Relaxed structures from a DFT study of an adlayer of CH2CHCH2 on Ni/Si-terminated NiSi(111)

They can include metastable forms and reference structures, such as a clean host or a free molecule. Learned potentials proposed many of the starting structures, and made any amorphous part.

A slab (C15H25Ni42Si48), relaxed in rev-vdW-DF2 with the first 51 atoms held:
130
Lattice="12.2077 0 0 -3.6401 9.4845 0 0 0 27.5" pbc="T T F"
Si 10.925 0.632 6
Si 5.643 3.794 6
Si 0.36 6.955 6
Ni 10.224 2.833 6.214
Ni 4.942 5.995 6.214
Ni -0.341 9.156 6.214
Si 5.426 0.475 6.349
Si 0.144 3.637 6.349
Si 7.069 6.798 6.349
Si 1.746 1.488 6.425
Si 8.671 4.65 6.425
Si 3.389 7.811 6.425
Ni 3.874 2.291 6.56
Ni -1.409 5.453 6.56
Ni 5.516 8.614 6.56
Si 8.455 1.331 6.774
Si 3.172 4.492 6.774
Si -2.11 7.654 6.774
Ni 6.365 2.25 7.511
Ni 1.083 5.412 7.511
Ni 8.008 8.573 7.511
Ni -0.119 1.743 7.78
Ni 6.806 4.905 7.78
Ni 1.523 8.066 7.78
Si 9.998 2.662 8.517
Si 4.716 5.824 8.517
Si -0.567 8.985 8.517
Ni 2.372 1.702 8.731
Ni 9.297 4.863 8.731
Ni 4.015 8.025 8.731
Si 6.102 0.357 8.942
Si 4.499 2.505 8.866
Si 0.82 3.518 8.942
Si -0.783 5.667 8.866
Si 7.745 6.68 8.942
Si 6.142 8.828 8.866
Ni 8.229 1.16 9.077
Ni 2.947 4.321 9.077
Ni -2.336 7.483 9.077
Si 0.603 0.2 9.291
Si 7.528 3.361 9.291
Si 2.246 6.522 9.291
Ni 10.721 1.119 10.028
Ni 5.438 4.28 10.028
Ni 0.156 7.441 10.028
Ni 4.236 0.612 10.296
Ni -1.046 3.773 10.296
Ni 5.879 6.934 10.296
Si 2.147 1.531 11.033
Si 9.072 4.692 11.033
Si 3.789 7.854 11.033
Ni 1.441 3.75 11.343
Ni 8.347 6.895 11.339
Ni 6.703 0.57 11.36
Si 5.194 2.387 11.398
Si -0.059 5.554 11.38
Si 6.842 8.706 11.387
Si 8.862 1.284 11.458
Si 3.605 4.495 11.482
Si -1.695 7.662 11.454
Ni 0.442 -0.001 11.569
Ni 7.364 3.145 11.554
Ni 2.102 6.322 11.573
Si -0.285 2.208 11.704
Si 6.613 5.359 11.729
Si 1.328 8.524 11.716
Ni 9.758 3.072 12.557
Ni -1.967 5.712 12.701
Ni 4.476 6.265 12.687
Ni -0.819 9.426 12.676
Ni 3.31 2.56 12.773
Ni 4.958 8.842 12.785
Ni 5.854 2.544 13.547
Ni 0.595 5.685 13.542
Ni 7.514 8.773 13.523
Si 6.619 0.255 13.905
Ni -0.521 1.892 13.854
Si 1.394 3.262 13.947
Ni 6.371 5.06 13.895
Si 8.276 6.468 13.934
Ni 1.118 8.273 13.882
Si 0.974 0.285 14.026
Si 9.668 0.986 13.99
Si 7.955 3.534 13.952
Si -0.938 4.1 14
Si 2.673 6.732 14.015
Si -0.922 7.354 13.979
Si 4.293 4.198 14.052
Si 4.234 1.028 14.273
Si 5.946 7.291 14.321
C 8.707 1.386 15.615
C -1.898 7.547 15.639
C 7.369 0.651 15.665
C 8.532 2.903 15.679
C 1.972 3.731 15.725
C 3.271 4.539 15.695
C 9.173 6.532 15.658
H 9.581 5.52 15.827
C 3.006 6.047 15.78
C -2.371 8.998 15.761
H 9.499 3.389 15.904
C 4.168 1.142 16.224
H 1.164 4.287 16.231
H 6.285 4.768 16.191
H 3.869 6.564 16.217
H 3.817 9.162 16.167
H 2.008 0.115 16.298
H 6.657 1.234 16.262
H 2.089 2.789 16.278
C 5.971 7.596 16.252
H -3.32 9.077 16.319
H 9.358 1.055 16.447
H 4.909 1.936 16.436
H 2.13 6.266 16.415
H -1.17 7.325 16.441
H 6.869 8.238 16.358
H 7.816 3.2 16.463
H 3.939 4.238 16.524
H 8.466 6.729 16.48
H 5.147 8.279 16.5
H 3.212 1.539 16.584
H 1.71 8.785 16.602
C 0.87 9.378 16.978
C 6.191 5.229 17.185
C 6.027 6.545 17.32
H 6.243 4.565 18.05
C 0.23 8.936 18.066
H 5.94 6.946 18.34
H -0.619 9.473 18.497
H 0.538 8.015 18.566

A slab (C15H25Ni42Si48), relaxed in rev-vdW-DF2 with the first 51 atoms held:
130
Lattice="12.2077 0 0 -3.6401 9.4845 0 0 0 27.5" pbc="T T F"
Si 10.925 0.632 6
Si 5.643 3.794 6
Si 0.36 6.955 6
Ni 10.224 2.833 6.214
Ni 4.942 5.995 6.214
Ni -0.341 9.156 6.214
Si 5.426 0.475 6.349
Si 0.144 3.637 6.349
Si 7.069 6.798 6.349
Si 1.746 1.488 6.425
Si 8.671 4.65 6.425
Si 3.389 7.811 6.425
Ni 3.874 2.291 6.56
Ni -1.409 5.453 6.56
Ni 5.516 8.614 6.56
Si 8.455 1.331 6.774
Si 3.172 4.492 6.774
Si -2.11 7.654 6.774
Ni 6.365 2.25 7.511
Ni 1.083 5.412 7.511
Ni 8.008 8.573 7.511
Ni -0.119 1.743 7.78
Ni 6.806 4.905 7.78
Ni 1.523 8.066 7.78
Si 9.998 2.662 8.517
Si 4.716 5.824 8.517
Si -0.567 8.985 8.517
Ni 2.372 1.702 8.731
Ni 9.297 4.863 8.731
Ni 4.015 8.025 8.731
Si 6.102 0.357 8.942
Si 4.499 2.505 8.866
Si 0.82 3.518 8.942
Si -0.783 5.667 8.866
Si 7.745 6.68 8.942
Si 6.142 8.828 8.866
Ni 8.229 1.16 9.077
Ni 2.947 4.321 9.077
Ni -2.336 7.483 9.077
Si 0.603 0.2 9.291
Si 7.528 3.361 9.291
Si 2.246 6.522 9.291
Ni 10.721 1.119 10.028
Ni 5.438 4.28 10.028
Ni 0.156 7.441 10.028
Ni 4.236 0.612 10.296
Ni -1.046 3.773 10.296
Ni 5.879 6.934 10.296
Si 2.147 1.531 11.033
Si 9.072 4.692 11.033
Si 3.789 7.854 11.033
Ni 1.438 3.738 11.236
Ni 6.721 0.588 11.264
Ni 8.367 6.908 11.303
Si 8.864 1.367 11.437
Si 3.57 4.463 11.428
Si 6.836 8.716 11.39
Si 5.234 2.384 11.482
Si -0.107 5.538 11.467
Si -1.692 7.64 11.509
Ni 0.423 0.004 11.583
Ni 7.385 3.204 11.643
Ni 2.053 6.33 11.566
Si -0.263 2.23 11.705
Si 6.632 5.384 11.656
Si 1.308 8.542 11.736
Ni 9.819 3.093 12.619
Ni 4.44 6.242 12.557
Ni 4.928 8.901 12.736
Ni -0.844 9.42 12.713
Ni 3.36 2.534 12.847
Ni -2.01 5.679 12.905
Si 6.5 0.084 13.558
Si 1.32 3.349 13.612
Ni 0.608 5.655 13.644
Ni 7.383 8.855 13.581
Ni 6.039 2.388 13.748
Ni -0.537 1.887 13.84
Ni 6.39 5.116 13.762
Si 8.365 4.16 13.89
Ni 1.073 8.199 13.907
Si 0.912 0.243 14.023
Si 9.547 1.111 14.002
Si 4.392 4.164 13.999
Si 2.682 6.656 14.022
Si 8.218 6.702 13.976
Si -0.961 7.306 14.182
Si 5.75 7.304 14.186
Si 4.222 0.999 14.333
Si -0.921 4.113 14.337
C 7.28 2.277 15.472
C 8.429 1.288 15.556
C 7.846 3.665 15.678
C 3.59 6.282 15.734
H 8.061 0.27 15.751
C 3.817 4.765 15.75
C 8.881 6.806 15.794
C -2.04 7.629 15.787
C -2.36 9.122 15.808
C 4.896 7.078 15.903
H 2.894 4.229 16.011
H 7.063 4.383 15.991
H 2.121 0.204 16.206
H 6.532 2.04 16.241
H 9.054 5.792 16.171
C 4.112 1.311 16.252
C -1.032 4.026 16.277
H 4.691 8.068 16.337
H 9.085 1.555 16.413
H 4.733 2.211 16.386
H -3.246 9.342 16.43
H 8.633 3.687 16.453
H 4.588 4.493 16.498
H 2.871 6.571 16.524
H 8.122 7.271 16.45
H 3.098 1.608 16.554
H 10.7 3.074 16.56
H -1.674 4.851 16.62
H 5.575 6.563 16.608
H -1.385 7.367 16.641
H 2.039 9.362 16.826
C 0.309 4.146 16.912
H 0.78 5.135 16.851
C 4.655 0.189 17.071
C 0.95 3.148 17.534
H 0.51 2.149 17.607
H 1.924 3.297 18.004
C 0.375 9.024 18.051
H -0.644 9.288 18.347
H 0.852 8.209 18.597

A slab (C18H30Ni42Si48), relaxed in rev-vdW-DF2 with the first 51 atoms held:
138
Lattice="12.2077 0 0 -3.6401 9.4845 0 0 0 27.5" pbc="T T F"
Si 10.925 0.632 6
Si 5.643 3.794 6
Si 0.36 6.955 6
Ni 10.224 2.833 6.214
Ni 4.942 5.995 6.214
Ni -0.341 9.156 6.214
Si 5.426 0.475 6.349
Si 0.144 3.637 6.349
Si 7.069 6.798 6.349
Si 1.746 1.488 6.425
Si 8.671 4.65 6.425
Si 3.389 7.811 6.425
Ni 3.874 2.291 6.56
Ni -1.409 5.453 6.56
Ni 5.516 8.614 6.56
Si 8.455 1.331 6.774
Si 3.172 4.492 6.774
Si -2.11 7.654 6.774
Ni 6.365 2.25 7.511
Ni 1.083 5.412 7.511
Ni 8.008 8.573 7.511
Ni -0.119 1.743 7.78
Ni 6.806 4.905 7.78
Ni 1.523 8.066 7.78
Si 9.998 2.662 8.517
Si 4.716 5.824 8.517
Si -0.567 8.985 8.517
Ni 2.372 1.702 8.731
Ni 9.297 4.863 8.731
Ni 4.015 8.025 8.731
Si 6.102 0.357 8.942
Si 4.499 2.505 8.866
Si 0.82 3.518 8.942
Si -0.783 5.667 8.866
Si 7.745 6.68 8.942
Si 6.142 8.828 8.866
Ni 8.229 1.16 9.077
Ni 2.947 4.321 9.077
Ni -2.336 7.483 9.077
Si 0.603 0.2 9.291
Si 7.528 3.361 9.291
Si 2.246 6.522 9.291
Ni 10.721 1.119 10.028
Ni 5.438 4.28 10.028
Ni 0.156 7.441 10.028
Ni 4.236 0.612 10.296
Ni -1.046 3.773 10.296
Ni 5.879 6.934 10.296
Si 2.147 1.531 11.033
Si 9.072 4.692 11.033
Si 3.789 7.854 11.033
Ni 6.709 0.584 11.348
Ni 1.428 3.739 11.343
Si 5.194 2.389 11.386
Si -0.08 5.55 11.379
Ni 8.354 6.902 11.354
Si 6.832 8.712 11.377
Si 8.874 1.335 11.473
Si 3.591 4.494 11.472
Si -1.688 7.648 11.478
Ni 7.363 3.161 11.564
Ni 2.085 6.326 11.561
Ni -3.201 9.478 11.559
Si -0.306 2.206 11.718
Si 6.611 5.367 11.716
Si 1.337 8.531 11.713
Ni 9.757 3.119 12.659
Ni 4.454 6.276 12.672
Ni -0.813 9.434 12.658
Ni 3.3 2.552 12.756
Ni -1.966 5.699 12.753
Ni 4.937 8.876 12.759
Ni 5.838 2.534 13.532
Ni 0.575 5.693 13.521
Ni 7.481 8.854 13.511
Si 8.205 6.543 13.826
Si 6.583 0.24 13.871
Ni -0.545 1.948 13.883
Si 1.317 3.397 13.887
Ni 6.36 5.1 13.877
Ni 1.102 8.252 13.868
Si 0.988 0.374 13.95
Si 9.611 1.046 13.976
Si 7.917 3.553 13.963
Si 4.319 4.198 14.002
Si 2.631 6.682 14.006
Si -0.942 7.354 14.001
Si 4.231 1.008 14.282
Si -1.001 4.187 14.301
Si 5.883 7.341 14.281
C 7.319 0.586 15.631
C 8.622 1.37 15.607
C 2.09 3.603 15.645
C 3.33 4.481 15.642
C 8.944 6.786 15.585
C -1.999 7.629 15.599
C 8.344 2.869 15.708
C -2.362 9.11 15.696
C 2.981 5.968 15.759
H 9.087 5.763 15.947
H 2.317 2.583 15.961
H 11.546 1.666 16.132
H 9.22 3.399 16.096
H 6.249 4.823 16.142
H 3.785 9.085 16.097
H 2.069 0.194 16.189
C -0.974 4.485 16.244
H 3.805 6.518 16.227
C 5.872 7.637 16.215
C 4.201 1.054 16.255
H 6.598 1.125 16.253
H -0.153 5.223 16.347
H 8.2 7.223 16.259
H 6.63 8.435 16.342
H -3.279 9.247 16.291
H 9.276 1.064 16.445
H 7.508 3.068 16.398
H 1.355 3.982 16.363
H 2.082 6.127 16.384
H 4.964 1.822 16.479
H 4.007 4.197 16.471
H -1.855 5.071 16.533
H -1.348 7.358 16.45
H 4.938 8.153 16.47
H 1.729 8.671 16.542
H 3.275 1.456 16.681
C 0.887 9.247 16.939
C -0.671 2.114 17.137
C 6.24 5.287 17.139
C -0.805 3.43 17.294
C 6.083 6.603 17.278
H -0.552 1.438 17.987
H 6.377 4.628 17.999
C 0.223 8.745 17.987
H -0.798 3.826 18.32
H 6.092 7.015 18.297
H 0.518 7.796 18.44
H -0.632 9.262 18.432

A slab (C18H30Ni42Si48), relaxed in rev-vdW-DF2 with the first 51 atoms held:
138
Lattice="12.2077 0 0 -3.6401 9.4845 0 0 0 27.5" pbc="T T F"
Si 10.925 0.632 6
Si 5.643 3.794 6
Si 0.36 6.955 6
Ni 10.224 2.833 6.214
Ni 4.942 5.995 6.214
Ni -0.341 9.156 6.214
Si 5.426 0.475 6.349
Si 0.144 3.637 6.349
Si 7.069 6.798 6.349
Si 1.746 1.488 6.425
Si 8.671 4.65 6.425
Si 3.389 7.811 6.425
Ni 3.874 2.291 6.56
Ni -1.409 5.453 6.56
Ni 5.516 8.614 6.56
Si 8.455 1.331 6.774
Si 3.172 4.492 6.774
Si -2.11 7.654 6.774
Ni 6.365 2.25 7.511
Ni 1.083 5.412 7.511
Ni 8.008 8.573 7.511
Ni -0.119 1.743 7.78
Ni 6.806 4.905 7.78
Ni 1.523 8.066 7.78
Si 9.998 2.662 8.517
Si 4.716 5.824 8.517
Si -0.567 8.985 8.517
Ni 2.372 1.702 8.731
Ni 9.297 4.863 8.731
Ni 4.015 8.025 8.731
Si 6.102 0.357 8.942
Si 4.499 2.505 8.866
Si 0.82 3.518 8.942
Si -0.783 5.667 8.866
Si 7.745 6.68 8.942
Si 6.142 8.828 8.866
Ni 8.229 1.16 9.077
Ni 2.947 4.321 9.077
Ni -2.336 7.483 9.077
Si 0.603 0.2 9.291
Si 7.528 3.361 9.291
Si 2.246 6.522 9.291
Ni 10.721 1.119 10.028
Ni 5.438 4.28 10.028
Ni 0.156 7.441 10.028
Ni 4.236 0.612 10.296
Ni -1.046 3.773 10.296
Ni 5.879 6.934 10.296
Si 2.147 1.531 11.033
Si 9.072 4.692 11.033
Si 3.789 7.854 11.033
Ni 6.715 0.578 11.348
Ni 8.355 6.902 11.345
Si 5.202 2.389 11.376
Ni 1.431 3.74 11.351
Si -0.086 5.55 11.383
Si 6.844 8.711 11.38
Si 8.877 1.327 11.481
Si 3.595 4.49 11.478
Si -1.69 7.649 11.478
Ni 7.367 3.159 11.564
Ni 2.083 6.316 11.562
Ni -3.2 9.481 11.561
Si -0.308 2.206 11.71
Si 6.626 5.368 11.709
Si 1.342 8.528 11.704
Ni 3.313 2.542 12.747
Ni 9.743 3.107 12.683
Ni 4.479 6.271 12.66
Ni 4.958 8.856 12.748
Ni -0.817 9.434 12.659
Ni -1.976 5.708 12.756
Ni 5.84 2.506 13.522
Ni 0.56 5.678 13.526
Ni 7.487 8.826 13.527
Si 6.566 0.225 13.856
Ni -0.543 1.915 13.858
Si 1.301 3.374 13.852
Ni 6.402 5.073 13.859
Si 8.243 6.548 13.897
Ni 1.098 8.245 13.851
Si 0.983 0.346 13.972
Si 9.622 1.017 13.999
Si 7.905 3.48 14
Si 4.352 4.197 13.99
Si 2.632 6.686 13.96
Si -0.939 7.359 13.998
Si 4.235 1.003 14.285
Si -1.022 4.163 14.284
Si 5.903 7.31 14.292
C 7.382 0.342 15.6
C 8.594 1.259 15.628
C 2.08 3.626 15.6
C 3.33 4.489 15.602
C 9.058 6.744 15.645
C -1.931 7.653 15.626
C 2.965 5.973 15.709
C -2.334 9.127 15.725
C 8.167 2.726 15.753
H 4.012 8.795 15.834
H 9.33 5.728 15.939
H 2.266 2.616 15.972
H 2.088 0.235 16.21
C 4.255 1.088 16.249
C -1.058 4.16 16.247
H 3.774 6.541 16.176
H 7.211 2.821 16.299
H 8.906 3.31 16.308
H 1.337 4.066 16.271
H 2.059 6.122 16.324
C 5.926 7.355 16.268
H -3.255 9.258 16.322
H 6.666 0.66 16.368
H 5.109 1.772 16.409
H 10.98 1.962 16.44
H 3.994 4.212 16.441
H 8.348 7.104 16.398
H 6.762 8.058 16.44
H 9.248 0.979 16.477
H 6.971 5.413 16.525
H -1.246 7.402 16.457
H 10.162 4.494 16.593
H -0.363 4.944 16.593
H 1.559 8.584 16.552
H 3.393 1.61 16.684
H 5.057 7.836 16.733
C -0.761 2.841 16.898
C 6.187 6.05 16.951
C 0.833 9.285 16.982
C 0.001 2.652 17.98
C 5.534 5.605 18.032
C 0.205 8.932 18.109
H 0.149 1.655 18.4
H 0.506 3.481 18.483
H 5.78 4.643 18.486
H 4.737 6.187 18.503
H 3.101 0.096 18.581
H 0.414 7.98 18.601

A slab (C18H30Ni42Si48), relaxed in rev-vdW-DF2 with the first 51 atoms held:
138
Lattice="12.2077 0 0 -3.6401 9.4845 0 0 0 27.5" pbc="T T F"
Si 10.925 0.632 6
Si 5.643 3.794 6
Si 0.36 6.955 6
Ni 10.224 2.833 6.214
Ni 4.942 5.995 6.214
Ni -0.341 9.156 6.214
Si 5.426 0.475 6.349
Si 0.144 3.637 6.349
Si 7.069 6.798 6.349
Si 1.746 1.488 6.425
Si 8.671 4.65 6.425
Si 3.389 7.811 6.425
Ni 3.874 2.291 6.56
Ni -1.409 5.453 6.56
Ni 5.516 8.614 6.56
Si 8.455 1.331 6.774
Si 3.172 4.492 6.774
Si -2.11 7.654 6.774
Ni 6.365 2.25 7.511
Ni 1.083 5.412 7.511
Ni 8.008 8.573 7.511
Ni -0.119 1.743 7.78
Ni 6.806 4.905 7.78
Ni 1.523 8.066 7.78
Si 9.998 2.662 8.517
Si 4.716 5.824 8.517
Si -0.567 8.985 8.517
Ni 2.372 1.702 8.731
Ni 9.297 4.863 8.731
Ni 4.015 8.025 8.731
Si 6.102 0.357 8.942
Si 4.499 2.505 8.866
Si 0.82 3.518 8.942
Si -0.783 5.667 8.866
Si 7.745 6.68 8.942
Si 6.142 8.828 8.866
Ni 8.229 1.16 9.077
Ni 2.947 4.321 9.077
Ni -2.336 7.483 9.077
Si 0.603 0.2 9.291
Si 7.528 3.361 9.291
Si 2.246 6.522 9.291
Ni 10.721 1.119 10.028
Ni 5.438 4.28 10.028
Ni 0.156 7.441 10.028
Ni 4.236 0.612 10.296
Ni -1.046 3.773 10.296
Ni 5.879 6.934 10.296
Si 2.147 1.531 11.033
Si 9.072 4.692 11.033
Si 3.789 7.854 11.033
Ni 6.709 0.58 11.352
Si 5.195 2.388 11.382
Ni 1.427 3.741 11.351
Si -0.087 5.55 11.381
Ni 8.352 6.902 11.351
Si 6.838 8.711 11.381
Si 8.874 1.33 11.471
Si 3.591 4.492 11.471
Si -1.691 7.653 11.472
Ni 0.442 -0.001 11.561
Ni 7.367 3.161 11.561
Ni 2.085 6.322 11.561
Si -0.31 2.205 11.718
Si 6.614 5.367 11.718
Si 1.331 8.528 11.719
Ni 9.751 3.114 12.659
Ni 4.467 6.275 12.659
Ni -0.816 9.437 12.66
Ni 3.301 2.547 12.759
Ni -1.982 5.709 12.759
Ni 4.943 8.871 12.76
Ni 5.853 2.54 13.519
Ni 0.569 5.702 13.518
Ni 7.493 8.863 13.518
Si 6.588 0.22 13.862
Ni -0.556 1.944 13.884
Si 1.305 3.385 13.861
Ni 6.368 5.106 13.884
Si 8.229 6.545 13.861
Ni 1.086 8.266 13.884
Si 0.999 0.391 13.974
Si 9.604 1.037 13.991
Si 7.927 3.558 13.972
Si 4.322 4.197 13.991
Si 2.643 6.717 13.973
Si -0.962 7.358 13.992
Si 4.258 1.022 14.28
Si -1.023 4.185 14.28
Si 5.9 7.346 14.28
C 7.293 0.558 15.629
C 8.593 1.347 15.617
C 2.013 3.712 15.628
C 3.311 4.505 15.617
C 8.935 6.872 15.628
C -1.974 7.664 15.618
C 8.31 2.845 15.718
C 3.023 6.003 15.719
C -2.26 9.162 15.72
H 2.24 0.202 16.145
H 11.478 1.666 16.148
H 2.104 2.722 16.085
H 9.173 3.369 16.138
H 6.196 4.829 16.149
H 9.024 5.882 16.086
H 3.883 6.528 16.144
H 0.898 7.984 16.148
H 3.738 9.056 16.096
H 6.555 1.089 16.236
C 4.232 1.325 16.215
H 1.275 4.235 16.243
C -1.046 4.491 16.215
H 8.196 7.396 16.242
C 5.873 7.652 16.214
H 4.95 2.159 16.342
H -0.318 5.315 16.341
H 6.599 8.479 16.341
H 7.454 3.039 16.384
H 2.164 6.193 16.381
H -3.119 9.353 16.384
H 9.243 1.043 16.459
H 3.274 1.794 16.475
H 3.96 4.203 16.46
H 10.21 4.972 16.476
H -1.325 7.361 16.461
H 4.919 8.132 16.47
C -0.677 2.14 17.14
C 6.245 5.303 17.142
C 0.965 8.46 17.139
C 4.497 0.296 17.272
C -0.793 3.461 17.274
C 6.126 6.624 17.274
H -0.509 1.486 17.998
H 6.412 4.65 18.001
H 1.14 7.807 17.996
H 4.586 0.718 18.283
H -0.718 3.88 18.287
H 6.197 7.044 18.287

A slab (C18H30Ni42Si48), relaxed in rev-vdW-DF2 with the first 51 atoms held:
138
Lattice="12.2077 0 0 -3.6401 9.4845 0 0 0 27.5" pbc="T T F"
Si 10.925 0.632 6
Si 5.643 3.794 6
Si 0.36 6.955 6
Ni 10.224 2.833 6.214
Ni 4.942 5.995 6.214
Ni -0.341 9.156 6.214
Si 5.426 0.475 6.349
Si 0.144 3.637 6.349
Si 7.069 6.798 6.349
Si 1.746 1.488 6.425
Si 8.671 4.65 6.425
Si 3.389 7.811 6.425
Ni 3.874 2.291 6.56
Ni -1.409 5.453 6.56
Ni 5.516 8.614 6.56
Si 8.455 1.331 6.774
Si 3.172 4.492 6.774
Si -2.11 7.654 6.774
Ni 6.365 2.25 7.511
Ni 1.083 5.412 7.511
Ni 8.008 8.573 7.511
Ni -0.119 1.743 7.78
Ni 6.806 4.905 7.78
Ni 1.523 8.066 7.78
Si 9.998 2.662 8.517
Si 4.716 5.824 8.517
Si -0.567 8.985 8.517
Ni 2.372 1.702 8.731
Ni 9.297 4.863 8.731
Ni 4.015 8.025 8.731
Si 6.102 0.357 8.942
Si 4.499 2.505 8.866
Si 0.82 3.518 8.942
Si -0.783 5.667 8.866
Si 7.745 6.68 8.942
Si 6.142 8.828 8.866
Ni 8.229 1.16 9.077
Ni 2.947 4.321 9.077
Ni -2.336 7.483 9.077
Si 0.603 0.2 9.291
Si 7.528 3.361 9.291
Si 2.246 6.522 9.291
Ni 10.721 1.119 10.028
Ni 5.438 4.28 10.028
Ni 0.156 7.441 10.028
Ni 4.236 0.612 10.296
Ni -1.046 3.773 10.296
Ni 5.879 6.934 10.296
Si 2.147 1.531 11.033
Si 9.072 4.692 11.033
Si 3.789 7.854 11.033
Ni 1.429 3.742 11.338
Ni 6.712 0.582 11.352
Si 5.189 2.39 11.381
Si -0.08 5.55 11.383
Ni 8.355 6.898 11.352
Si 6.843 8.711 11.374
Si 8.877 1.327 11.479
Si 3.591 4.498 11.475
Si -1.689 7.649 11.477
Ni 7.362 3.154 11.561
Ni 2.083 6.325 11.564
Ni -3.198 9.482 11.56
Si -0.299 2.208 11.709
Si 6.615 5.367 11.718
Si 1.336 8.53 11.71
Ni 9.761 3.112 12.655
Ni 4.463 6.278 12.675
Ni -0.823 9.432 12.666
Ni 3.294 2.557 12.758
Ni -1.967 5.702 12.752
Ni 4.957 8.86 12.75
Ni 5.828 2.526 13.523
Ni 0.562 5.681 13.534
Ni 7.494 8.837 13.513
Si 6.557 0.234 13.831
Ni -0.526 1.927 13.861
Si 1.318 3.406 13.903
Si 7.911 3.529 13.944
Ni 6.374 5.099 13.879
Si 8.226 6.545 13.862
Ni 1.095 8.245 13.858
Si 0.986 0.342 13.984
Si 9.637 1.032 13.981
Si 4.326 4.205 13.99
Si 2.622 6.675 13.996
Si -0.943 7.352 14.01
Si 4.217 1.005 14.279
Si -1.027 4.163 14.292
Si 5.91 7.338 14.302
C 7.334 0.481 15.581
C 8.603 1.317 15.584
C 3.357 4.501 15.636
C 9.019 6.706 15.612
C -1.971 7.615 15.627
C 8.249 2.8 15.686
C 2.112 3.627 15.658
C -2.371 9.089 15.736
C 3.01 5.989 15.75
H 9.276 5.679 15.878
H 3.848 8.943 15.937
H 2.346 2.612 15.985
H 9.061 3.368 16.147
H 6.316 4.812 16.127
H 2.045 0.182 16.246
C 4.216 1.05 16.249
H 3.847 6.545 16.19
C 5.947 7.622 16.247
H 6.614 0.932 16.272
H 7.355 2.944 16.313
C -1.022 4.211 16.267
H -3.305 9.216 16.315
H 9.257 1.04 16.431
H 1.399 4.032 16.385
H 2.127 6.151 16.395
H 8.283 7.034 16.355
H 6.792 8.332 16.351
H 5.003 1.8 16.453
H 0.062 2.292 16.542
H 4.04 4.218 16.46
H -0.206 4.933 16.452
H -1.297 7.354 16.464
H 5.087 8.236 16.538
H 1.682 8.625 16.515
H 3.308 1.477 16.689
H 10.299 4.671 16.719
C 0.882 9.241 16.939
C -0.746 2.909 16.952
C 6.256 5.251 17.135
C 6.084 6.561 17.296
C 10.794 2.446 18.016
H 6.353 4.569 17.983
C 0.248 8.784 18.026
H 6.038 6.949 18.323
H 11.051 1.488 18.471
H 9.973 3.007 18.47
H 0.524 7.833 18.484
H -0.565 9.344 18.497
